Relaxed structures from a DFT study of interstitial N at the coincidence interface of C54 TiSi2(001) with Ti-terminated TiN(111)

They can include metastable forms and reference structures, such as a clean host or a free molecule. Learned potentials proposed many of the starting structures, and made any amorphous part.

A slab (N58Si84Ti118, net moment 8.1 μB), relaxed in r2SCAN with the first 59 atoms held:
260
Lattice="11.873 4.1324 0 2.3153 12.3972 0 0 0 33.44" pbc="T T F"
N 5.993 2.881 12.629
N 10.833 10.036 12.637
N 9.554 12.662 12.638
N 11.152 15.067 12.637
N 1.489 0.721 12.671
N 3.136 3.07 12.661
N 10.489 5.062 12.72
N 7.623 5.269 12.656
N 4.684 5.479 12.679
N 1.853 5.725 12.714
N 12.097 7.457 12.729
N 9.222 7.666 12.7
N 6.315 7.886 12.724
N 3.45 8.088 12.681
N 7.937 10.29 12.687
N 5.061 10.464 12.736
N 2.166 10.709 12.698
N 12.441 12.46 12.67
N 6.671 12.865 12.661
Ti 6.109 4.567 13.722
Ti 10.93 11.698 13.731
Ti 4.564 2.109 13.843
Ti 7.717 6.919 13.849
Ti 9.324 9.356 13.83
Ti 5.141 12.143 13.834
Ti 1.655 2.391 13.873
Ti 8.968 4.285 13.901
Ti 3.227 4.673 13.916
Ti 4.81 7.104 13.888
Ti 1.941 7.447 13.91
Ti 12.232 9.164 13.885
Ti 3.497 9.743 13.884
Ti 8.077 11.992 13.892
Ti 2.341 12.381 13.874
Ti 12.467 14.15 13.855
Ti 9.672 14.332 13.866
Ti 10.572 6.721 13.986
Ti 6.492 9.552 13.988
Si 6.182 6.657 16.047
Si 10.833 9.557 16.049
Si 13.532 13.508 16.039
Si 8.488 13.602 16.032
Si 1.203 1.204 16.094
Si 3.486 2.709 16.054
Si 8.522 5.519 16.061
Si 8.543 10.79 16.062
Si 3.856 11.013 16.078
Si 10.798 15.091 16.07
Ti 6.071 3.892 16.218
Si 3.765 5.577 16.19
Si 1.316 6.602 16.196
Ti 10.915 12.4 16.217
Ti 1.279 3.96 16.28
Ti 10.782 3.991 16.3
Ti 3.899 8.213 16.301
Ti 8.494 8.15 16.286
Ti 6.212 12.269 16.264
Si 6.184 9.599 16.443
Si 10.831 6.714 16.457
N 1.843 5.71 5.358
Ti 3.172 4.8 6.41
Ti 1.955 7.316 6.414
Ti 12.266 9.14 6.413
Ti 4.478 2.165 6.517
Ti 1.605 2.353 6.533
Ti 8.991 4.333 6.499
Ti 6.093 4.557 6.513
Ti 10.614 6.729 6.523
Ti 7.724 6.944 6.513
Ti 4.859 7.168 6.535
Ti 9.348 9.331 6.523
Ti 6.456 9.546 6.515
Ti 3.571 9.757 6.528
Ti 10.934 11.735 6.524
Ti 8.071 11.941 6.506
Ti 5.186 12.159 6.513
Ti 2.314 12.376 6.513
Ti 12.57 14.106 6.515
Ti 9.683 14.335 6.502
N 2.989 1.428 7.676
N 7.486 3.608 7.66
N 4.609 3.82 7.656
N 1.723 4.043 7.662
N 11.982 5.779 7.683
N 9.106 5.998 7.672
N 6.222 6.217 7.678
N 3.337 6.435 7.663
N 10.71 8.383 7.667
N 7.837 8.605 7.677
N 4.956 8.824 7.684
N 2.077 9.052 7.666
N 12.334 10.781 7.66
N 9.448 10.995 7.674
N 6.569 11.213 7.673
N 3.692 11.432 7.679
N 11.065 13.395 7.669
N 8.181 13.609 7.664
N 12.685 15.786 7.668
Ti 1.488 0.702 8.91
Ti 5.993 2.876 8.888
Ti 3.112 3.099 8.896
Ti 10.484 5.058 8.91
Ti 7.602 5.275 8.894
Ti 4.719 5.478 8.892
Ti 1.841 5.706 8.888
Ti 12.089 7.452 8.908
Ti 9.21 7.66 8.912
Ti 6.336 7.883 8.918
Ti 3.449 8.109 8.909
Ti 10.83 10.044 8.894
Ti 7.95 10.27 8.905
Ti 5.069 10.485 8.911
Ti 2.189 10.72 8.907
Ti 12.456 12.457 8.889
Ti 9.562 12.665 8.891
Ti 6.68 12.88 8.897
Ti 11.185 15.062 8.894
N 4.486 2.152 10.164
N 1.604 2.379 10.184
N 8.989 4.336 10.175
N 6.099 4.553 10.16
N 3.214 4.766 10.175
N 10.604 6.721 10.19
N 7.722 6.938 10.19
N 4.827 7.159 10.181
N 1.955 7.378 10.176
N 12.216 9.111 10.182
N 9.332 9.32 10.183
N 6.448 9.542 10.198
N 3.569 9.765 10.191
N 10.95 11.718 10.162
N 8.058 11.936 10.174
N 5.185 12.153 10.186
N 12.566 14.124 10.172
N 9.68 14.332 10.161
N 14.179 16.516 10.194
Ti 7.493 3.609 11.426
Ti 4.592 3.827 11.431
Ti 6.207 6.224 11.441
Ti 12.337 10.776 11.438
Ti 9.439 10.983 11.431
Ti 11.062 13.396 11.427
Ti 8.186 13.605 11.438
Ti 2.983 1.429 11.451
Ti 1.724 4.045 11.476
Ti 11.986 5.788 11.487
Ti 9.107 5.997 11.475
Ti 3.336 6.426 11.467
Ti 10.723 8.378 11.473
Ti 7.82 8.6 11.484
Ti 4.952 8.827 11.498
Ti 2.057 9.043 11.457
Ti 6.563 11.204 11.479
Ti 3.681 11.435 11.461
Ti 12.684 15.79 11.474
Ti 4.931 1.941 18.237
Ti 12.071 14.345 18.237
Si 7.369 3.344 18.294
Si 2.59 3.352 18.34
Si 4.871 4.685 18.309
Ti 7.311 6.073 18.319
Si 2.542 8.798 18.339
Ti 9.694 10.209 18.312
Si 2.58 11.59 18.326
Si 12.119 11.603 18.306
Si 4.856 12.963 18.309
Si 9.622 12.952 18.288
Si 9.637 4.721 18.384
Ti 2.557 6.073 18.389
Ti 12.09 6.054 18.427
Si 4.993 7.457 18.404
Si 9.683 7.468 18.428
Si 7.315 8.813 18.421
Si 12.008 8.812 18.391
Ti 4.905 10.231 18.41
Si 7.357 11.56 18.36
Si 4.995 3.319 20.443
Si 9.721 11.627 20.449
Si 7.243 12.961 20.447
Si 12.006 12.967 20.436
Ti 9.652 14.344 20.445
Si 0.164 0.521 20.523
Ti 2.573 1.944 20.486
Si 2.534 4.678 20.499
Si 7.272 4.663 20.471
Ti 4.941 6.047 20.496
Ti 9.694 6.063 20.528
Si 7.337 7.445 20.506
Si 2.59 7.471 20.491
Si 12.093 7.475 20.514
Si 4.907 8.807 20.504
Si 9.661 8.838 20.501
Ti 2.547 10.209 20.483
Ti 7.304 10.22 20.514
Ti 12.067 10.228 20.484
Si 4.959 11.633 20.508
Si 12.07 15.72 20.457
Si 1.353 2.626 22.627
Si 6.114 2.622 22.607
Ti 3.767 3.998 22.605
Ti 8.524 4.009 22.602
Si 1.403 5.388 22.626
Si 6.17 5.383 22.634
Si 8.464 6.744 22.612
Si 3.713 6.751 22.589
Ti 6.119 8.137 22.628
Ti 10.865 8.136 22.626
Si 3.767 9.534 22.597
Si 8.52 9.524 22.607
Si 6.069 10.893 22.635
Si 10.826 10.892 22.575
Ti 3.727 12.28 22.637
Ti 8.484 12.282 22.59
Ti 13.229 12.283 22.602
Si 6.139 13.657 22.602
Si 10.889 13.677 22.559
Si 13.192 15.031 22.63
Si 10.937 5.392 22.651
Si 3.757 2.615 24.733
Si 3.727 5.416 24.721
Si 8.492 5.405 24.735
Ti 3.741 8.138 24.716
Ti 8.479 8.131 24.734
Si 10.874 9.566 24.728
Si 3.758 10.857 24.739
Si 8.473 10.867 24.724
Ti 10.878 12.288 24.699
Si 8.549 13.644 24.74
Si 10.866 15 24.716
Si 1.415 1.273 24.759
Ti 1.365 4.003 24.811
Ti 6.134 3.998 24.827
Ti 10.911 4.014 24.84
Si 1.307 6.761 24.751
Si 6.053 6.761 24.769
Si 10.813 6.772 24.776
Si 6.175 9.531 24.772
Ti 6.117 12.288 24.799
Si 13.305 13.65 24.752
Ti 5.029 1.945 26.83
Si 11.875 8.86 26.847
Si 7.465 11.584 26.841
Si 2.756 3.242 26.886
Si 7.538 3.191 26.861
Si 4.748 4.826 26.863
Si 9.509 4.816 26.877
Ti 7.231 6.05 26.871
Ti 2.476 6.058 26.873
Ti 12.034 6.082 26.853
Si 4.857 7.52 26.931
Si 9.647 7.49 26.931
Si 2.611 8.757 26.922
Si 7.317 8.757 26.908
Ti 4.998 10.218 26.899
Ti 9.668 10.211 26.904
Si 2.74 11.466 26.87
Si 12.014 11.66 26.894
Si 9.731 12.922 26.907
Si 4.761 13.032 26.901
Ti 12.127 14.358 26.859

A slab (N58Si84Ti118, net moment 10.1 μB), relaxed in r2SCAN with the first 59 atoms held:
260
Lattice="11.873 4.1324 0 2.3153 12.3972 0 0 0 33.44" pbc="T T F"
N 5.993 2.881 12.629
N 10.833 10.036 12.637
N 9.554 12.662 12.638
N 11.152 15.067 12.637
N 1.489 0.721 12.671
N 3.136 3.07 12.661
N 10.489 5.062 12.72
N 7.623 5.269 12.656
N 4.684 5.479 12.679
N 1.853 5.725 12.714
N 12.097 7.457 12.729
N 9.222 7.666 12.7
N 6.315 7.886 12.724
N 3.45 8.088 12.681
N 7.937 10.29 12.687
N 5.061 10.464 12.736
N 2.166 10.709 12.698
N 12.441 12.46 12.67
N 6.671 12.865 12.661
Ti 6.109 4.567 13.722
Ti 10.93 11.698 13.731
Ti 4.564 2.109 13.843
Ti 7.717 6.919 13.849
Ti 9.324 9.356 13.83
Ti 5.141 12.143 13.834
Ti 1.655 2.391 13.873
Ti 8.968 4.285 13.901
Ti 3.227 4.673 13.916
Ti 4.81 7.104 13.888
Ti 1.941 7.447 13.91
Ti 12.232 9.164 13.885
Ti 3.497 9.743 13.884
Ti 8.077 11.992 13.892
Ti 2.341 12.381 13.874
Ti 12.467 14.15 13.855
Ti 9.672 14.332 13.866
Ti 10.572 6.721 13.986
Ti 6.492 9.552 13.988
Si 6.182 6.657 16.047
Si 10.833 9.557 16.049
Si 13.532 13.508 16.039
Si 8.488 13.602 16.032
Si 1.203 1.204 16.094
Si 3.486 2.709 16.054
Si 8.522 5.519 16.061
Si 8.543 10.79 16.062
Si 3.856 11.013 16.078
Si 10.798 15.091 16.07
Ti 6.071 3.892 16.218
Si 3.765 5.577 16.19
Si 1.316 6.602 16.196
Ti 10.915 12.4 16.217
Ti 1.279 3.96 16.28
Ti 10.782 3.991 16.3
Ti 3.899 8.213 16.301
Ti 8.494 8.15 16.286
Ti 6.212 12.269 16.264
Si 6.184 9.599 16.443
Si 10.831 6.714 16.457
N 11.065 13.387 5.32
Ti 10.955 11.802 6.421
Ti 12.5 14.087 6.427
Ti 9.752 14.292 6.421
Ti 4.492 2.146 6.507
Ti 1.608 2.373 6.503
Ti 8.991 4.339 6.527
Ti 6.115 4.548 6.506
Ti 3.228 4.761 6.506
Ti 10.605 6.73 6.513
Ti 7.723 6.944 6.506
Ti 4.843 7.158 6.508
Ti 1.964 7.37 6.53
Ti 12.22 9.121 6.515
Ti 9.332 9.338 6.514
Ti 6.451 9.546 6.51
Ti 3.568 9.763 6.518
Ti 8.062 11.934 6.526
Ti 5.18 12.155 6.512
Ti 14.176 16.513 6.515
N 2.987 1.428 7.666
N 7.493 3.608 7.662
N 4.609 3.818 7.659
N 1.724 4.04 7.668
N 11.983 5.783 7.673
N 9.107 6.003 7.671
N 6.221 6.215 7.667
N 3.34 6.432 7.667
N 10.718 8.396 7.671
N 7.835 8.606 7.671
N 4.952 8.822 7.673
N 2.073 9.039 7.671
N 12.336 10.785 7.668
N 9.445 10.999 7.666
N 6.563 11.212 7.669
N 3.682 11.431 7.674
N 8.185 13.603 7.66
N 12.68 15.79 7.67
N 11.067 13.394 7.791
Ti 1.485 0.703 8.903
Ti 5.998 2.87 8.867
Ti 3.105 3.095 8.895
Ti 10.485 5.069 8.91
Ti 7.605 5.287 8.893
Ti 4.723 5.485 8.891
Ti 1.85 5.7 8.904
Ti 12.099 7.45 8.907
Ti 9.218 7.673 8.907
Ti 6.334 7.882 8.909
Ti 3.462 8.092 8.91
Ti 10.833 10.071 8.877
Ti 7.936 10.267 8.904
Ti 5.062 10.485 8.908
Ti 2.175 10.704 8.885
Ti 12.466 12.436 8.902
Ti 9.543 12.655 8.896
Ti 6.672 12.874 8.894
Ti 11.186 15.086 8.904
N 4.488 2.149 10.161
N 1.604 2.374 10.187
N 8.99 4.341 10.178
N 6.102 4.551 10.157
N 3.217 4.763 10.179
N 10.604 6.724 10.192
N 7.723 6.943 10.188
N 4.833 7.159 10.187
N 1.959 7.375 10.182
N 12.216 9.113 10.181
N 9.331 9.324 10.18
N 6.445 9.54 10.197
N 3.568 9.765 10.189
N 10.947 11.719 10.17
N 8.053 11.934 10.175
N 5.18 12.151 10.184
N 12.567 14.126 10.177
N 9.676 14.333 10.161
N 14.178 16.514 10.187
Ti 7.49 3.609 11.426
Ti 4.593 3.826 11.429
Ti 6.207 6.225 11.443
Ti 12.336 10.776 11.445
Ti 9.439 10.981 11.431
Ti 11.062 13.396 11.424
Ti 8.184 13.606 11.438
Ti 2.982 1.427 11.451
Ti 1.725 4.043 11.482
Ti 11.985 5.789 11.489
Ti 9.107 5.996 11.474
Ti 3.336 6.426 11.471
Ti 10.723 8.378 11.47
Ti 7.819 8.599 11.484
Ti 4.953 8.828 11.498
Ti 2.059 9.046 11.459
Ti 6.563 11.204 11.477
Ti 3.681 11.436 11.458
Ti 12.685 15.791 11.475
Ti 4.931 1.941 18.238
Ti 12.07 14.345 18.237
Si 7.369 3.344 18.294
Si 2.59 3.351 18.34
Si 4.871 4.685 18.309
Ti 7.311 6.073 18.319
Si 2.542 8.797 18.339
Ti 9.693 10.209 18.312
Si 2.58 11.59 18.326
Si 12.118 11.603 18.306
Si 4.856 12.963 18.309
Si 9.622 12.952 18.288
Si 9.637 4.721 18.384
Ti 2.557 6.073 18.389
Ti 12.09 6.053 18.427
Si 4.993 7.457 18.404
Si 9.683 7.468 18.428
Si 7.315 8.813 18.421
Si 12.008 8.812 18.392
Ti 4.904 10.23 18.41
Si 7.357 11.56 18.36
Si 4.994 3.319 20.443
Si 9.721 11.626 20.449
Si 7.243 12.961 20.447
Si 12.006 12.967 20.436
Ti 9.652 14.344 20.445
Si 0.164 0.52 20.523
Ti 2.573 1.944 20.486
Si 2.533 4.678 20.499
Si 7.271 4.662 20.471
Ti 4.94 6.047 20.496
Ti 9.693 6.063 20.528
Si 7.336 7.445 20.506
Si 2.59 7.471 20.491
Si 12.093 7.475 20.514
Si 4.907 8.807 20.504
Si 9.661 8.838 20.501
Ti 2.546 10.208 20.483
Ti 7.304 10.22 20.514
Ti 12.067 10.228 20.484
Si 4.959 11.633 20.508
Si 12.069 15.72 20.457
Si 1.353 2.625 22.627
Si 6.114 2.622 22.607
Ti 3.767 3.998 22.605
Ti 8.523 4.008 22.602
Si 1.403 5.388 22.626
Si 6.169 5.383 22.635
Si 8.464 6.743 22.612
Si 3.712 6.751 22.59
Ti 6.119 8.137 22.628
Ti 10.865 8.136 22.626
Si 3.767 9.534 22.597
Si 8.52 9.523 22.607
Si 6.069 10.892 22.636
Si 10.826 10.892 22.576
Ti 3.727 12.279 22.637
Ti 8.483 12.282 22.59
Ti 13.228 12.282 22.602
Si 6.139 13.657 22.602
Si 10.888 13.677 22.559
Si 13.191 15.03 22.629
Si 10.937 5.392 22.651
Si 3.757 2.614 24.733
Si 3.726 5.416 24.721
Si 8.491 5.405 24.735
Ti 3.74 8.138 24.716
Ti 8.479 8.131 24.734
Si 10.874 9.565 24.729
Si 3.758 10.857 24.739
Si 8.473 10.866 24.724
Ti 10.877 12.288 24.699
Si 8.548 13.643 24.74
Si 10.865 14.999 24.716
Si 1.414 1.273 24.759
Ti 1.365 4.003 24.811
Ti 6.133 3.997 24.827
Ti 10.91 4.013 24.84
Si 1.306 6.761 24.751
Si 6.052 6.76 24.77
Si 10.813 6.771 24.776
Si 6.176 9.53 24.773
Ti 6.117 12.288 24.799
Si 13.304 13.649 24.752
Ti 5.029 1.945 26.83
Si 11.875 8.857 26.848
Si 7.466 11.583 26.841
Si 2.754 3.242 26.886
Si 7.538 3.192 26.861
Si 4.748 4.825 26.863
Si 9.508 4.817 26.876
Ti 7.231 6.05 26.871
Ti 2.475 6.057 26.873
Ti 12.033 6.081 26.853
Si 4.856 7.52 26.931
Si 9.645 7.49 26.931
Si 2.61 8.755 26.922
Si 7.318 8.757 26.908
Ti 4.998 10.217 26.899
Ti 9.669 10.211 26.905
Si 2.74 11.466 26.871
Si 12.014 11.659 26.894
Si 9.73 12.921 26.908
Si 4.759 13.033 26.902
Ti 12.127 14.358 26.859

A slab (N58Si84Ti118, net moment 9.8 μB), relaxed in r2SCAN with the first 59 atoms held:
260
Lattice="11.873 4.1324 0 2.3153 12.3972 0 0 0 33.44" pbc="T T F"
N 5.993 2.881 12.629
N 10.833 10.036 12.637
N 9.554 12.662 12.638
N 11.152 15.067 12.637
N 1.489 0.721 12.671
N 3.136 3.07 12.661
N 10.489 5.062 12.72
N 7.623 5.269 12.656
N 4.684 5.479 12.679
N 1.853 5.725 12.714
N 12.097 7.457 12.729
N 9.222 7.666 12.7
N 6.315 7.886 12.724
N 3.45 8.088 12.681
N 7.937 10.29 12.687
N 5.061 10.464 12.736
N 2.166 10.709 12.698
N 12.441 12.46 12.67
N 6.671 12.865 12.661
Ti 6.109 4.567 13.722
Ti 10.93 11.698 13.731
Ti 4.564 2.109 13.843
Ti 7.717 6.919 13.849
Ti 9.324 9.356 13.83
Ti 5.141 12.143 13.834
Ti 1.655 2.391 13.873
Ti 8.968 4.285 13.901
Ti 3.227 4.673 13.916
Ti 4.81 7.104 13.888
Ti 1.941 7.447 13.91
Ti 12.232 9.164 13.885
Ti 3.497 9.743 13.884
Ti 8.077 11.992 13.892
Ti 2.341 12.381 13.874
Ti 12.467 14.15 13.855
Ti 9.672 14.332 13.866
Ti 10.572 6.721 13.986
Ti 6.492 9.552 13.988
Si 6.182 6.657 16.047
Si 10.833 9.557 16.049
Si 13.532 13.508 16.039
Si 8.488 13.602 16.032
Si 1.203 1.204 16.094
Si 3.486 2.709 16.054
Si 8.522 5.519 16.061
Si 8.543 10.79 16.062
Si 3.856 11.013 16.078
Si 10.798 15.091 16.07
Ti 6.071 3.892 16.218
Si 3.765 5.577 16.19
Si 1.316 6.602 16.196
Ti 10.915 12.4 16.217
Ti 1.279 3.96 16.28
Ti 10.782 3.991 16.3
Ti 3.899 8.213 16.301
Ti 8.494 8.15 16.286
Ti 6.212 12.269 16.264
Si 6.184 9.599 16.443
Si 10.831 6.714 16.457
Ti 4.488 2.155 6.504
Ti 1.608 2.373 6.51
Ti 8.99 4.333 6.507
Ti 6.106 4.551 6.503
Ti 3.222 4.767 6.507
Ti 10.603 6.722 6.513
Ti 7.722 6.941 6.51
Ti 4.84 7.161 6.512
Ti 1.958 7.377 6.51
Ti 12.215 9.114 6.511
Ti 9.335 9.328 6.511
Ti 6.455 9.549 6.514
Ti 3.575 9.77 6.515
Ti 10.95 11.723 6.502
Ti 8.069 11.939 6.505
Ti 5.189 12.158 6.512
Ti 2.312 12.38 6.511
Ti 12.569 14.12 6.505
Ti 9.687 14.336 6.499
N 2.988 1.429 7.669
N 7.487 3.607 7.662
N 4.602 3.824 7.663
N 1.723 4.041 7.671
N 11.983 5.781 7.675
N 9.105 5.998 7.674
N 6.219 6.217 7.67
N 3.337 6.436 7.67
N 10.717 8.386 7.674
N 7.835 8.604 7.674
N 4.955 8.823 7.676
N 2.077 9.044 7.672
N 12.332 10.782 7.669
N 9.449 10.995 7.667
N 6.569 11.213 7.671
N 3.691 11.435 7.677
N 11.066 13.393 7.661
N 8.183 13.608 7.662
N 12.685 15.787 7.67
Ti 1.488 0.704 8.904
Ti 5.984 2.88 8.884
Ti 3.102 3.097 8.897
Ti 10.485 5.057 8.91
Ti 7.602 5.276 8.893
Ti 4.717 5.49 8.892
Ti 1.841 5.707 8.904
Ti 12.099 7.447 8.909
Ti 9.216 7.665 8.908
Ti 6.334 7.882 8.91
Ti 3.455 8.1 8.91
Ti 10.832 10.054 8.895
Ti 7.947 10.27 8.903
Ti 5.069 10.488 8.909
Ti 2.19 10.711 8.903
Ti 12.447 12.45 8.89
Ti 9.564 12.664 8.885
Ti 6.682 12.879 8.895
Ti 11.184 15.062 8.893
N 4.486 2.15 10.164
N 1.604 2.374 10.187
N 8.989 4.336 10.173
N 6.1 4.553 10.16
N 3.214 4.766 10.177
N 10.604 6.72 10.19
N 7.723 6.94 10.186
N 4.831 7.161 10.185
N 1.955 7.378 10.178
N 12.216 9.111 10.184
N 9.331 9.321 10.183
N 6.448 9.542 10.195
N 3.571 9.765 10.191
N 10.947 11.72 10.165
N 8.058 11.936 10.171
N 5.184 12.152 10.183
N 12.565 14.125 10.172
N 9.678 14.332 10.156
N 14.18 16.515 10.19
Ti 7.493 3.609 11.426
Ti 4.593 3.826 11.432
Ti 6.208 6.224 11.443
Ti 12.336 10.777 11.444
Ti 9.438 10.984 11.431
Ti 11.062 13.397 11.428
Ti 8.186 13.605 11.437
Ti 2.983 1.427 11.451
Ti 1.724 4.044 11.482
Ti 11.985 5.788 11.489
Ti 9.107 5.997 11.475
Ti 3.337 6.426 11.472
Ti 10.722 8.378 11.472
Ti 7.82 8.6 11.484
Ti 4.952 8.828 11.498
Ti 2.057 9.044 11.457
Ti 6.563 11.204 11.478
Ti 3.681 11.436 11.461
Ti 12.684 15.79 11.473
Ti 4.929 1.94 18.24
Ti 12.07 14.345 18.237
Si 7.368 3.342 18.297
Si 2.59 3.35 18.339
Si 4.871 4.684 18.308
Ti 7.31 6.073 18.321
Si 2.542 8.797 18.338
Ti 9.694 10.21 18.312
Si 2.58 11.59 18.327
Si 12.12 11.604 18.306
Si 4.854 12.96 18.311
Si 9.62 12.951 18.292
Si 9.636 4.719 18.384
Ti 2.557 6.072 18.386
Ti 12.088 6.052 18.425
Si 4.992 7.458 18.405
Si 9.682 7.469 18.428
Si 7.316 8.814 18.422
Si 12.008 8.812 18.39
Ti 4.905 10.231 18.411
Si 7.358 11.562 18.362
Si 4.992 3.318 20.446
Si 12.002 12.968 20.437
Si 0.163 0.52 20.521
Ti 2.575 1.941 20.487
Si 2.537 4.676 20.492
Si 7.269 4.663 20.473
Ti 4.941 6.047 20.494
Ti 9.691 6.062 20.526
Si 7.334 7.446 20.508
Si 2.591 7.471 20.487
Si 12.093 7.475 20.507
Si 4.908 8.808 20.506
Si 9.655 8.839 20.501
Ti 2.547 10.207 20.482
Ti 7.301 10.222 20.518
Ti 12.062 10.231 20.481
Si 4.961 11.63 20.513
Si 9.719 11.626 20.454
Si 7.241 12.96 20.454
Ti 9.652 14.342 20.453
Si 12.067 15.718 20.459
Si 1.349 2.614 22.615
Si 6.109 2.629 22.604
Ti 3.758 3.997 22.607
Ti 8.521 4.008 22.602
Si 1.401 5.39 22.601
Si 6.163 5.387 22.644
Si 8.461 6.743 22.61
Si 3.718 6.755 22.589
Ti 6.12 8.139 22.634
Ti 10.867 8.136 22.619
Si 3.771 9.541 22.596
Si 8.518 9.529 22.607
Si 10.827 10.893 22.592
Ti 3.722 12.274 22.636
Ti 8.484 12.282 22.597
Ti 13.232 12.287 22.594
Si 6.135 13.649 22.618
Si 10.892 13.672 22.578
Si 13.186 15.025 22.627
Si 10.931 5.39 22.652
Si 6.073 10.893 22.658
Si 1.381 1.268 24.749
Si 3.723 2.624 24.744
Si 3.731 5.428 24.724
Si 8.469 5.407 24.739
Si 1.332 6.758 24.708
Ti 8.475 8.127 24.726
Ti 3.763 8.153 24.712
Si 10.903 9.537 24.718
Si 3.773 10.864 24.746
Si 8.503 10.858 24.728
Ti 10.873 12.291 24.74
Si 8.524 13.659 24.737
Si 10.851 15.014 24.72
Ti 1.365 3.997 24.76
Ti 6.111 3.998 24.831
Ti 10.899 4.005 24.835
Si 6.045 6.759 24.783
Si 10.793 6.769 24.774
Si 6.194 9.521 24.789
Ti 6.126 12.284 24.841
Si 13.315 13.644 24.75
Ti 4.97 1.945 26.828
Si 11.895 8.684 26.847
Si 12.197 11.742 26.842
Ti 12.128 14.365 26.845
Si 2.669 3.242 26.893
Si 7.551 3.244 26.863
Si 4.705 4.806 26.873
Si 9.511 4.856 26.872
Ti 2.378 6.007 26.866
Ti 7.239 6.107 26.892
Ti 11.985 6.051 26.865
Si 4.772 7.434 26.943
Si 7.453 8.847 26.949
Ti 4.994 10.165 26.9
Ti 9.848 10.279 26.874
Si 2.728 11.421 26.875
Si 7.535 11.489 26.872
Si 4.691 13.034 26.884
Si 9.596 13.038 26.888
Si 9.618 7.554 26.969
Si 2.61 8.726 26.951
N 12.06 10.213 27.695
